Relaxed structures from a DFT study of an O vacancy holding one H in amorphous In-Ga oxide (In:Ga = 2:1)

They can include metastable forms and reference structures, such as a clean host or a free molecule. Learned potentials proposed many of the starting structures, and made any amorphous part.

A periodic cell (Ga24HIn48O107, charge +1), relaxed in r2SCAN:
180
Lattice="13.2815 0 0 0 13.2815 0 0 0 13.2815" pbc="T T T"
O 10.095 8.477 0.121
Ga 6.978 12.053 0.121
O 3.227 0.631 0.181
O 5.467 3.891 0.202
O 8.339 4.924 0.181
O 12.772 9.189 0.166
H 8.698 12.854 0.237
In 8.609 1.523 0.273
Ga 1.693 1.688 0.259
In 10.022 6.273 0.258
In 0.044 11.183 0.285
In 11.955 0.735 0.43
In 3.548 11.97 0.369
In 4.872 1.877 0.514
Ga 12.66 4.159 0.602
In 3.182 4.947 0.571
O 6.986 7.706 0.565
In 3.276 8.682 0.64
O 13.275 2.387 0.681
O 4.394 6.691 0.719
O 2.121 10.636 0.954
O 11.394 12.072 0.954
O 2.84 2.94 1.218
O 5.435 12.054 1.159
Ga 6.987 4.312 1.254
O 10.414 1.704 1.382
O 12.18 6.78 1.359
In 8.492 8.802 1.498
O 7.8 10.898 1.529
O 7.592 2.604 1.724
In 11.733 8.775 1.927
O 4.798 9.255 1.881
In 9.714 11.79 2.176
O 11.989 4.267 2.305
O 9.662 6.897 2.267
In 5.629 7.35 2.364
O 2.111 8.196 2.415
O 5.069 1.429 2.538
O 2.571 5.176 2.525
O 6.644 5.46 2.643
O 13.144 10.579 2.574
O 10.022 9.712 2.748
In 5.797 10.811 2.79
In 10.768 2.806 3.108
In 1.914 10.197 3.055
O 8.793 0.13 3.152
In 7.017 1.191 3.188
Ga 2.732 3.331 3.156
In 11.456 5.985 3.339
O 7.283 8.274 3.345
O 2.305 1.356 3.438
Ga 2.628 6.759 3.438
O 3.597 11.43 3.622
In 8.294 6.285 3.714
In 3.974 0.18 3.776
O 9.659 4.625 3.875
O 4.384 6.953 4.022
O 11.939 8.006 3.965
Ga 12.523 11.563 4.024
O 6.197 12.628 3.999
O 12.33 1.709 4.121
O 10.736 11.804 4.112
O 1.276 3.451 4.327
O 4.237 3.71 4.276
Ga 0.855 1.508 4.553
O 0.592 12.583 4.721
O 1.39 6.572 4.783
O 5.814 10.106 4.777
O 6.95 2.417 4.865
In 10.443 9.364 4.873
In 9.659 0.08 5.05
O 9.967 2.191 5.02
O 1.872 9.822 5.141
O 12.281 5.242 5.235
Ga 7.303 8.907 5.152
Ga 0.834 4.875 5.348
In 5.108 5.444 5.261
O 9.022 7.761 5.259
Ga 5.173 2.538 5.362
O 12.647 10.234 5.436
In 8.525 3.69 5.467
O 7.238 5.472 5.475
In 0.28 8.242 5.49
O 8.24 10.557 5.476
Ga 6.749 11.782 5.541
O 4.474 0.9 5.682
In 3.833 10.653 5.696
Ga 11.826 1.911 5.929
Ga 0.849 11.276 6.118
O 0.464 1.618 6.415
O 11.164 0.28 6.471
O 8.181 12.851 6.527
O 5.123 3.671 6.827
Ga 11.483 5.732 6.824
O 3.828 6.019 6.817
O 11.892 7.595 6.772
O 6.801 8.167 6.788
O 2.461 11.969 6.834
O 9.749 5.076 6.92
O 10.384 10.037 6.878
O 5.441 11.688 6.878
O 4.165 9.12 6.969
O 1.291 4.521 7.096
In 8.289 6.688 7.085
O 11.647 3.25 7.239
O 1.406 7.965 7.348
Ga 8.948 11.109 7.266
Ga 3.217 7.65 7.392
O 8.338 2.851 7.5
In 4.708 0.191 7.714
In 1.377 0.289 7.807
In 3.268 4.25 7.876
O 13.245 11.867 7.886
Ga 10.986 8.733 7.977
O 3.075 1.458 8.114
Ga 9.988 3.474 8.131
In 5.886 9.58 8.096
In 8.37 0.759 8.367
In 0.11 3.35 8.441
In 11.545 13.226 8.45
O 6.272 1.385 8.539
In 6.512 3.575 8.472
O 9.621 7.626 8.518
O 7.703 10.547 8.486
O 7.275 5.604 8.595
O 12.206 5.615 8.56
O 9.783 12.155 8.682
In 0.171 7.263 8.843
O 10.254 1.637 8.965
O 3.942 7.512 9.129
O 13.185 1.146 9.197
O 12.371 9.079 9.154
O 2.037 3.439 9.42
O 4.754 4.481 9.424
In 5.655 6.482 9.509
O 4.903 10.501 9.638
In 0.339 10.764 9.675
O 9.931 4.155 9.852
O 4.353 13.145 9.914
O 2.198 9.974 9.986
O 6.624 8.385 10.054
In 3.026 1.591 10.228
O 1.437 6.457 10.229
O 1.668 12.675 10.205
O 7.914 0.036 10.303
In 8.616 7.95 10.305
In 8.44 11.342 10.293
Ga 3.382 11.499 10.257
O 12.68 3.788 10.471
O 6.804 3.258 10.629
In 11.349 5.548 10.613
In 2.784 8.069 10.719
O 9.635 9.71 10.719
In 6.181 1.039 10.768
In 10.962 2.443 10.831
Ga 0.392 0.506 11.145
In 1.422 4.486 11.122
O 12.18 7.335 11.324
Ga 5.526 9.945 11.274
Ga 5.087 4.079 11.376
In 8.334 4.423 11.423
O 9.383 6.341 11.36
O 12.585 10.994 11.45
O 4.56 2.225 11.492
O 6.13 5.781 11.479
O 11.877 0.769 11.59
O 1.509 1.982 11.647
O 3.384 4.8 11.826
In 11.362 9.271 11.781
O 9.245 2.537 11.94
O 6.998 10.927 11.896
O 4.019 11.02 11.945
O 4.656 8.44 11.983
O 1.983 7.907 12.59
O 11.327 4.783 12.714
Ga 5.728 7.074 12.707
O 6.577 0.674 12.9
In 0.159 7.117 13.014
O 0.879 5.067 13.136
O 0.629 13.171 13.121

A periodic cell (Ga24HIn48O107, charge +1), relaxed in HSE06:
180
Lattice="13.2815 0 0 0 13.2815 0 0 0 13.2815" pbc="T T T"
O 10.055 8.462 0.114
Ga 6.874 12.013 0.116
O 3.24 0.668 0.243
O 5.51 3.849 0.174
O 8.356 4.918 0.157
In 9.995 6.29 0.246
O 12.721 9.214 0.171
In 8.706 1.491 0.303
Ga 1.731 1.742 0.251
In 0.013 11.187 0.285
In 3.451 11.999 0.334
H 8.894 12.943 0.257
In 12.001 0.766 0.45
In 4.921 1.861 0.521
O 6.98 7.711 0.549
Ga 12.674 4.19 0.612
In 3.137 4.971 0.573
O 0.032 2.417 0.658
O 4.381 6.688 0.707
In 3.253 8.673 0.683
O 2.1 10.635 0.978
O 11.442 12.121 1.003
O 5.334 11.969 1.136
O 2.861 2.976 1.238
Ga 7.017 4.286 1.226
O 10.498 1.769 1.418
O 12.236 6.824 1.397
O 7.821 10.96 1.442
In 8.461 8.839 1.472
O 7.59 2.562 1.677
In 11.722 8.783 1.943
O 4.809 9.213 1.879
In 9.717 11.82 2.149
O 12.041 4.297 2.325
O 9.69 6.884 2.262
In 5.643 7.319 2.349
O 5.099 1.392 2.53
O 2.571 5.202 2.533
O 2.133 8.225 2.462
O 6.688 5.457 2.595
O 13.133 10.554 2.601
O 9.995 9.729 2.713
In 5.674 10.814 2.815
In 10.827 2.844 3.141
In 1.894 10.219 3.083
O 8.808 0.138 3.158
In 7.037 1.183 3.185
Ga 2.758 3.363 3.17
In 11.474 6.008 3.336
O 7.284 8.269 3.321
O 2.331 1.385 3.477
Ga 2.638 6.772 3.463
In 8.311 6.281 3.691
O 3.582 11.448 3.656
In 3.98 0.195 3.787
O 9.678 4.628 3.882
O 4.408 6.923 4.013
O 11.907 8.028 3.983
Ga 12.509 11.542 4.044
O 6.205 12.61 3.978
O 10.722 11.789 4.109
O 12.372 1.762 4.155
O 4.28 3.727 4.265
O 1.328 3.484 4.37
Ga 0.889 1.564 4.588
O 0.579 12.566 4.72
O 6.972 2.42 4.845
O 1.386 6.596 4.795
In 10.391 9.358 4.842
O 5.781 10.096 4.778
In 9.673 0.085 5.043
O 9.988 2.192 5.02
Ga 7.274 8.897 5.131
O 12.287 5.253 5.243
O 9.001 7.751 5.235
O 1.879 9.831 5.158
In 5.119 5.449 5.282
Ga 5.201 2.552 5.353
Ga 0.838 4.903 5.373
O 7.245 5.458 5.444
In 8.544 3.685 5.46
In 0.27 8.257 5.501
O 12.657 10.231 5.466
O 8.206 10.542 5.472
Ga 6.732 11.771 5.53
O 4.5 0.92 5.674
In 3.821 10.648 5.747
Ga 11.844 1.909 5.948
Ga 0.845 11.288 6.12
O 0.479 1.605 6.441
O 11.169 0.281 6.463
O 8.195 12.842 6.511
O 5.124 3.665 6.829
Ga 11.481 5.724 6.833
O 3.831 6.014 6.824
O 11.904 7.578 6.772
O 6.789 8.149 6.759
O 10.358 10.015 6.841
O 9.748 5.068 6.923
O 5.42 11.719 6.856
O 2.441 11.965 6.863
O 4.171 9.111 7.01
O 1.293 4.518 7.116
In 8.27 6.676 7.06
Ga 8.935 11.098 7.249
O 11.658 3.244 7.259
O 1.407 7.945 7.348
Ga 3.216 7.641 7.418
O 8.345 2.84 7.495
In 4.71 0.214 7.705
In 1.369 0.274 7.848
In 3.275 4.248 7.878
Ga 10.979 8.721 7.942
O 13.225 11.867 7.908
O 3.063 1.454 8.118
Ga 9.989 3.465 8.129
In 5.903 9.521 8.13
In 8.37 0.744 8.348
In 11.537 13.208 8.432
O 6.282 1.382 8.541
In 0.121 3.334 8.454
In 6.515 3.56 8.474
O 7.235 5.582 8.542
O 9.596 7.636 8.475
O 7.681 10.556 8.467
O 12.191 5.631 8.577
O 9.784 12.13 8.668
In 0.164 7.262 8.827
O 10.247 1.61 8.957
O 12.356 9.062 9.126
O 13.164 1.145 9.201
O 3.9 7.449 9.162
O 2.041 3.455 9.426
O 4.755 4.438 9.431
In 5.636 6.441 9.505
O 4.87 10.476 9.628
In 0.301 10.744 9.678
O 9.963 4.125 9.857
O 4.34 13.146 9.883
O 6.628 8.316 9.96
O 2.164 9.968 9.972
In 3.06 1.626 10.216
Ga 3.344 11.509 10.206
O 1.642 12.654 10.176
O 7.905 0.008 10.268
O 1.391 6.5 10.266
In 8.607 7.915 10.266
In 8.422 11.319 10.271
O 12.693 3.792 10.479
O 6.83 3.261 10.631
In 11.359 5.539 10.629
In 2.766 8.095 10.731
O 9.581 9.685 10.736
In 6.202 1.018 10.767
In 10.983 2.407 10.802
In 1.426 4.527 11.107
Ga 0.417 0.496 11.157
O 9.372 6.317 11.325
Ga 5.444 10.012 11.298
Ga 5.107 4.066 11.404
In 8.381 4.374 11.426
O 12.138 7.346 11.35
O 12.549 10.968 11.441
O 4.603 2.193 11.487
O 6.077 5.795 11.48
O 11.915 0.787 11.621
O 1.552 1.949 11.635
O 3.374 4.735 11.849
In 11.316 9.267 11.791
O 6.953 10.929 11.87
O 3.954 11.079 11.912
O 9.303 2.523 11.965
O 4.645 8.477 11.983
O 1.973 7.934 12.608
O 11.344 4.841 12.741
Ga 5.707 7.1 12.696
O 6.587 0.585 12.902
In 0.139 7.148 13.008
O 0.882 5.101 13.124
O 0.655 13.147 13.114

A periodic cell (Ga24In48O108), relaxed in r2SCAN:
180
Lattice="13.2815 0 0 0 13.2815 0 0 0 13.2815" pbc="T T T"
O 10.069 8.427 0.081
O 3.262 0.597 0.155
O 5.462 3.892 0.232
O 8.313 4.955 0.201
O 12.755 9.185 0.155
Ga 7.085 12 0.158
In 8.607 1.49 0.274
Ga 1.734 1.665 0.268
In 10.037 6.251 0.276
In 0.152 11.151 0.255
O 8.838 12.672 0.324
In 3.653 11.949 0.381
In 12.006 0.811 0.51
In 4.906 1.853 0.517
In 3.32 8.639 0.548
Ga 12.686 4.175 0.649
In 3.257 4.894 0.581
O 6.95 7.725 0.606
O 4.409 6.671 0.722
O 0.065 2.417 0.751
O 2.174 10.626 0.892
O 2.886 2.898 1.215
O 5.516 12.08 1.182
O 10.426 1.8 1.347
Ga 6.99 4.304 1.292
O 12.184 6.761 1.367
In 8.526 8.747 1.536
O 11.715 12.291 1.566
O 7.69 10.713 1.677
O 7.622 2.609 1.757
In 11.796 8.751 1.966
O 4.683 9.257 1.951
In 9.566 11.809 2.152
O 11.979 4.27 2.343
O 9.649 6.885 2.281
O 2.075 8.076 2.272
In 5.615 7.364 2.382
O 2.585 5.117 2.513
O 13.21 10.406 2.545
O 5.078 1.452 2.56
O 6.632 5.459 2.68
O 10.085 9.746 2.681
In 5.812 10.783 2.804
In 1.998 10.079 2.942
In 10.718 2.812 3.122
O 8.801 0.156 3.237
In 7.025 1.207 3.22
Ga 2.737 3.292 3.156
Ga 12.402 11.907 3.326
O 2.318 1.337 3.42
In 11.439 5.979 3.38
Ga 2.601 6.715 3.393
O 7.267 8.239 3.393
O 3.595 11.433 3.586
In 3.997 0.173 3.78
In 8.29 6.302 3.757
O 9.646 4.634 3.908
O 4.345 6.938 4.01
O 11.927 7.967 3.994
O 6.18 12.643 4.016
O 12.276 1.665 4.085
O 10.754 11.734 4.156
O 1.239 3.415 4.284
O 4.216 3.7 4.304
O 0.485 12.568 4.353
Ga 0.817 1.473 4.473
O 1.378 6.519 4.753
O 5.816 10.109 4.802
O 6.935 2.445 4.893
In 10.578 9.53 4.871
O 9.958 2.184 5.048
O 1.892 9.725 4.982
In 9.673 0.033 5.102
In 5.114 5.439 5.236
Ga 7.356 8.927 5.175
Ga 0.827 4.824 5.337
O 12.278 5.209 5.264
O 9.061 7.82 5.277
Ga 5.158 2.536 5.39
In 8.529 3.689 5.506
O 7.24 5.481 5.511
In 0.285 8.18 5.514
O 8.23 10.604 5.501
O 12.643 10.071 5.593
In 3.78 10.647 5.646
Ga 6.717 11.794 5.559
O 4.461 0.899 5.702
Ga 0.763 11.225 5.667
Ga 11.819 1.884 5.926
O 0.437 1.514 6.327
O 11.127 0.293 6.54
O 2.217 11.928 6.581
O 8.137 12.869 6.561
O 3.836 6.023 6.792
O 6.813 8.191 6.812
O 5.102 3.665 6.855
O 9.755 5.063 6.949
Ga 11.5 5.683 6.866
O 11.933 7.533 6.871
O 4.13 9.147 6.945
O 10.34 10.036 6.927
O 5.368 11.692 6.878
O 1.298 4.451 7.079
In 8.324 6.721 7.095
O 11.661 3.214 7.26
Ga 8.911 11.113 7.31
Ga 3.236 7.649 7.373
O 1.427 7.907 7.35
O 8.346 2.845 7.535
In 4.721 0.209 7.742
In 1.275 0.184 7.755
In 3.264 4.303 7.896
Ga 11.003 8.742 7.989
O 2.985 1.296 8.126
In 5.853 9.615 8.064
O 13.098 11.932 8.103
Ga 10.005 3.453 8.163
In 8.354 0.76 8.397
In 0.117 3.341 8.494
In 6.516 3.595 8.476
O 9.642 7.624 8.55
O 7.657 10.567 8.526
In 11.504 13.245 8.535
O 6.253 1.411 8.554
O 12.247 5.534 8.592
O 7.298 5.619 8.596
O 9.724 12.177 8.716
In 0.157 7.243 8.838
O 10.242 1.64 9.037
O 3.998 7.544 9.097
O 13.208 1.203 9.237
O 12.363 9.054 9.218
O 2.078 3.42 9.427
O 4.764 4.534 9.42
In 5.698 6.51 9.525
O 4.883 10.451 9.652
In 0.312 10.764 9.732
O 9.944 4.157 9.873
O 4.385 13.112 9.947
O 2.186 9.989 9.993
O 6.656 8.389 10.127
In 2.986 1.511 10.227
O 1.488 6.416 10.163
O 7.881 0.042 10.319
In 8.651 7.958 10.342
In 8.431 11.354 10.343
Ga 3.397 11.481 10.311
O 1.699 12.693 10.312
O 12.7 3.777 10.534
O 6.792 3.266 10.624
In 11.368 5.527 10.646
In 2.788 8.058 10.66
O 9.666 9.728 10.707
In 6.167 1.051 10.8
In 10.953 2.46 10.9
In 1.449 4.467 11.142
Ga 0.384 0.541 11.16
Ga 5.075 4.074 11.344
O 12.22 7.298 11.344
Ga 5.571 9.878 11.261
In 8.315 4.432 11.442
O 9.399 6.325 11.372
O 4.522 2.24 11.465
O 6.165 5.758 11.482
O 12.56 11.012 11.521
O 11.876 0.784 11.666
O 1.513 2.006 11.677
O 3.405 4.838 11.828
In 11.369 9.228 11.779
O 7.008 10.877 11.919
O 9.21 2.557 11.952
O 4.665 8.377 11.969
O 4.052 10.943 11.972
O 1.95 7.979 12.512
O 11.334 4.749 12.749
Ga 5.76 7.033 12.72
O 6.567 0.718 12.899
In 0.193 7.115 13.05
O 0.901 5.073 13.153
O 0.629 13.182 13.152

A periodic cell (Ga24In48O108), relaxed in HSE06:
180
Lattice="13.2815 0 0 0 13.2815 0 0 0 13.2815" pbc="T T T"
O 10.03 8.402 0.069
O 3.264 0.601 0.188
O 5.455 3.87 0.247
O 8.311 4.936 0.182
O 12.727 9.198 0.169
In 0.158 11.144 0.246
Ga 7.082 11.999 0.151
In 8.624 1.488 0.282
Ga 1.74 1.678 0.264
In 10.012 6.252 0.265
O 8.822 12.68 0.348
In 3.652 11.953 0.357
In 12.014 0.812 0.513
In 4.921 1.836 0.52
Ga 12.684 4.186 0.639
In 3.295 4.873 0.591
O 6.954 7.719 0.608
In 3.32 8.62 0.571
O 0.061 2.421 0.73
O 4.413 6.669 0.723
O 2.185 10.636 0.892
O 2.88 2.898 1.232
O 5.51 12.049 1.161
Ga 6.994 4.292 1.283
O 10.437 1.785 1.374
O 12.212 6.786 1.387
In 8.527 8.743 1.543
O 11.706 12.299 1.569
O 7.613 2.589 1.742
O 7.696 10.704 1.683
O 4.703 9.246 1.944
In 11.82 8.755 1.99
In 9.559 11.805 2.16
O 11.977 4.28 2.332
O 9.654 6.868 2.276
O 2.103 8.095 2.298
In 5.628 7.356 2.379
O 2.601 5.123 2.506
O 13.223 10.411 2.539
O 5.093 1.424 2.553
O 6.66 5.463 2.656
O 10.1 9.742 2.672
In 5.809 10.781 2.796
In 2.006 10.095 2.937
In 10.743 2.822 3.128
In 7.03 1.206 3.227
Ga 2.75 3.304 3.169
O 8.784 0.132 3.256
Ga 12.394 11.903 3.314
In 11.444 5.983 3.369
Ga 2.612 6.713 3.397
O 7.272 8.226 3.393
O 2.34 1.354 3.465
O 3.588 11.445 3.604
In 4.007 0.178 3.79
In 8.297 6.297 3.753
O 9.654 4.635 3.916
O 4.362 6.914 4
O 11.923 7.965 4.003
O 6.178 12.639 4.011
O 12.298 1.71 4.106
O 10.751 11.73 4.153
O 1.264 3.437 4.306
O 4.239 3.71 4.304
O 0.469 12.565 4.339
Ga 0.832 1.509 4.495
O 1.382 6.527 4.753
O 5.81 10.111 4.79
O 6.942 2.454 4.883
In 10.589 9.521 4.868
O 9.961 2.183 5.035
O 1.896 9.73 4.968
In 9.68 0.035 5.099
Ga 7.353 8.928 5.171
O 12.284 5.223 5.267
In 5.115 5.443 5.252
O 9.051 7.819 5.274
Ga 5.171 2.547 5.394
Ga 0.829 4.841 5.354
In 8.537 3.688 5.501
O 7.239 5.476 5.497
In 0.29 8.18 5.518
O 8.21 10.604 5.512
O 12.653 10.062 5.588
Ga 0.768 11.222 5.629
Ga 6.709 11.791 5.551
O 4.484 0.908 5.702
In 3.773 10.645 5.651
Ga 11.824 1.887 5.935
O 0.439 1.501 6.339
O 11.125 0.3 6.535
O 2.192 11.915 6.583
O 8.148 12.87 6.555
O 3.839 6.027 6.799
O 6.811 8.204 6.809
O 5.093 3.664 6.864
Ga 11.497 5.686 6.866
O 11.934 7.53 6.861
O 10.335 10.028 6.911
O 5.359 11.705 6.867
O 9.753 5.067 6.953
O 4.13 9.151 6.953
O 1.298 4.449 7.092
In 8.311 6.725 7.087
O 11.665 3.214 7.271
O 1.433 7.888 7.344
Ga 8.911 11.11 7.303
Ga 3.243 7.651 7.391
O 8.346 2.854 7.533
In 4.723 0.225 7.738
In 1.263 0.166 7.763
In 3.265 4.316 7.905
Ga 11.002 8.734 7.973
In 5.856 9.633 8.05
O 2.969 1.266 8.135
Ga 10.003 3.458 8.161
O 13.084 11.942 8.155
In 8.347 0.76 8.383
O 6.255 1.42 8.546
In 0.122 3.331 8.502
In 6.513 3.604 8.474
O 9.617 7.647 8.533
O 7.653 10.57 8.517
In 11.492 13.245 8.524
O 7.26 5.63 8.564
O 12.233 5.555 8.6
O 9.723 12.17 8.708
In 0.161 7.236 8.822
O 10.231 1.63 9.026
O 3.973 7.518 9.123
O 13.197 1.208 9.234
O 12.372 9.036 9.19
O 2.079 3.43 9.43
O 4.764 4.536 9.419
In 5.694 6.516 9.539
O 4.873 10.429 9.643
In 0.292 10.74 9.741
O 9.961 4.139 9.878
O 4.39 13.109 9.924
O 2.173 9.996 10
O 6.663 8.376 10.146
In 2.989 1.507 10.22
O 1.458 6.448 10.194
O 7.863 0.029 10.285
In 8.656 7.954 10.337
In 8.425 11.348 10.324
Ga 3.395 11.486 10.293
O 1.706 12.702 10.315
O 12.701 3.782 10.53
O 6.801 3.28 10.618
In 11.37 5.524 10.656
In 2.775 8.079 10.677
O 9.649 9.726 10.726
In 6.171 1.048 10.789
In 10.961 2.44 10.875
In 1.449 4.489 11.137
Ga 0.392 0.54 11.162
Ga 5.068 4.072 11.329
O 9.382 6.307 11.347
Ga 5.566 9.886 11.257
O 4.535 2.231 11.438
In 8.339 4.401 11.442
O 12.182 7.306 11.368
O 6.124 5.763 11.488
O 12.557 10.979 11.525
O 11.89 0.794 11.675
O 1.528 1.989 11.674
O 3.393 4.799 11.847
In 11.339 9.225 11.811
O 7.005 10.889 11.904
O 4.058 10.972 11.949
O 9.242 2.54 11.962
O 4.659 8.397 11.983
O 1.942 7.995 12.531
Ga 5.756 7.049 12.72
O 11.326 4.78 12.758
O 6.566 0.715 12.884
In 0.179 7.123 13.04
O 0.879 5.086 13.132
O 0.622 13.171 13.155

A periodic cell (Ga24In48O108), relaxed in r2SCAN:
180
Lattice="13.2815 0 0 0 13.2815 0 0 0 13.2815" pbc="T T T"
O 3.26 0.626 0.15
O 10.062 8.439 0.068
Ga 7.069 12.015 0.146
In 8.619 1.499 0.249
Ga 1.714 1.669 0.24
O 5.446 3.902 0.206
O 8.32 4.936 0.168
In 10.011 6.271 0.247
O 12.766 9.203 0.159
In 0.086 11.192 0.282
O 8.804 12.695 0.271
In 11.967 0.744 0.448
In 3.607 11.969 0.379
In 4.912 1.86 0.503
Ga 12.672 4.153 0.613
In 3.216 4.913 0.569
O 6.962 7.684 0.577
In 3.272 8.675 0.615
O 0.019 2.388 0.679
O 4.377 6.689 0.709
O 2.145 10.655 0.956
O 11.598 12.114 1.145
O 2.848 2.917 1.214
O 5.488 12.075 1.158
O 10.438 1.779 1.35
Ga 6.984 4.301 1.25
O 12.201 6.808 1.39
In 8.504 8.761 1.504
O 7.704 10.731 1.642
O 7.594 2.598 1.708
O 4.743 9.252 1.911
In 11.797 8.799 1.962
In 9.672 11.82 2.052
O 12.011 4.279 2.32
O 9.648 6.88 2.261
In 5.615 7.345 2.357
O 2.094 8.167 2.381
O 5.085 1.436 2.542
O 2.573 5.15 2.514
O 6.627 5.443 2.645
O 13.196 10.484 2.612
O 10.053 9.725 2.676
In 5.836 10.785 2.778
In 1.97 10.165 3.05
In 10.778 2.809 3.105
Ga 2.732 3.305 3.147
O 8.817 0.131 3.176
In 7.042 1.178 3.173
In 11.448 5.997 3.34
O 2.321 1.334 3.435
Ga 2.612 6.738 3.415
O 7.264 8.218 3.374
O 3.613 11.427 3.627
In 8.283 6.27 3.716
In 4.004 0.17 3.768
O 9.658 4.619 3.872
O 4.365 6.94 4.012
O 11.907 8.012 4.003
Ga 12.518 11.542 3.977
O 6.207 12.625 4.002
O 12.333 1.695 4.109
O 10.721 11.736 4.108
O 1.275 3.429 4.315
O 4.234 3.698 4.27
Ga 0.857 1.466 4.537
O 0.58 12.579 4.678
O 1.368 6.564 4.759
In 10.396 9.436 4.832
O 5.822 10.099 4.782
O 6.957 2.411 4.854
In 9.689 0.049 5.04
O 9.983 2.182 5.024
O 1.895 9.81 5.137
O 12.276 5.226 5.228
In 5.11 5.432 5.24
Ga 7.295 8.887 5.161
Ga 5.181 2.529 5.348
Ga 0.829 4.86 5.324
O 9.03 7.766 5.26
O 12.666 10.241 5.444
In 8.534 3.674 5.461
O 7.241 5.459 5.478
In 0.274 8.249 5.482
O 8.246 10.535 5.488
Ga 6.763 11.773 5.536
O 4.478 0.896 5.68
In 3.847 10.653 5.696
Ga 11.836 1.9 5.919
Ga 0.854 11.283 6.087
O 0.47 1.595 6.398
O 11.179 0.267 6.467
O 8.2 12.832 6.529
O 5.122 3.666 6.811
Ga 11.496 5.711 6.825
O 3.833 6.017 6.798
O 11.936 7.566 6.814
O 6.804 8.155 6.802
O 2.458 11.979 6.809
O 9.758 5.067 6.916
O 10.393 10.035 6.873
O 5.454 11.688 6.88
O 4.181 9.125 6.976
O 1.291 4.512 7.074
In 8.304 6.684 7.08
O 11.655 3.237 7.232
O 1.422 7.959 7.33
Ga 8.957 11.101 7.291
Ga 3.232 7.65 7.379
O 8.344 2.844 7.493
In 4.713 0.192 7.71
In 1.376 0.287 7.81
In 3.266 4.25 7.858
O 13.25 11.872 7.884
Ga 10.995 8.73 7.966
O 3.076 1.461 8.103
Ga 9.994 3.462 8.125
In 5.904 9.582 8.107
In 8.369 0.752 8.355
In 0.105 3.368 8.448
In 11.551 13.222 8.449
O 6.27 1.39 8.526
In 6.512 3.572 8.455
O 9.634 7.622 8.515
O 7.716 10.548 8.515
O 7.283 5.592 8.581
O 12.228 5.574 8.56
O 9.799 12.148 8.698
In 0.171 7.253 8.81
O 10.254 1.63 8.957
O 3.942 7.499 9.119
O 12.379 9.072 9.149
O 13.183 1.155 9.196
O 2.034 3.45 9.408
O 4.751 4.489 9.401
In 5.666 6.482 9.492
O 4.896 10.489 9.639
In 0.332 10.763 9.67
O 9.945 4.15 9.839
O 4.351 13.14 9.902
O 6.634 8.368 10.037
O 2.196 9.976 9.966
In 3.025 1.591 10.214
O 1.432 6.452 10.208
O 1.67 12.683 10.187
O 7.901 0.035 10.273
In 8.628 7.959 10.305
In 8.455 11.356 10.339
Ga 3.378 11.499 10.252
O 12.681 3.781 10.49
O 6.8 3.268 10.608
In 11.356 5.54 10.618
In 2.777 8.067 10.697
O 9.658 9.715 10.695
In 6.185 1.05 10.772
In 10.959 2.429 10.829
Ga 0.399 0.51 11.149
In 1.424 4.486 11.124
Ga 5.077 4.086 11.349
O 9.381 6.327 11.337
O 12.182 7.329 11.326
Ga 5.518 9.949 11.281
In 8.332 4.42 11.411
O 12.59 11 11.45
O 4.548 2.247 11.461
O 6.123 5.777 11.465
O 11.884 0.768 11.601
O 1.518 1.997 11.633
O 3.384 4.82 11.815
In 11.364 9.267 11.785
O 9.244 2.552 11.925
O 6.994 10.891 11.9
O 3.999 11.003 11.942
O 4.654 8.429 11.971
O 1.956 7.946 12.561
O 11.34 4.802 12.732
Ga 5.722 7.06 12.701
O 6.55 0.723 12.865
In 0.156 7.117 13.022
O 0.883 5.073 13.137
O 0.668 13.185 13.082
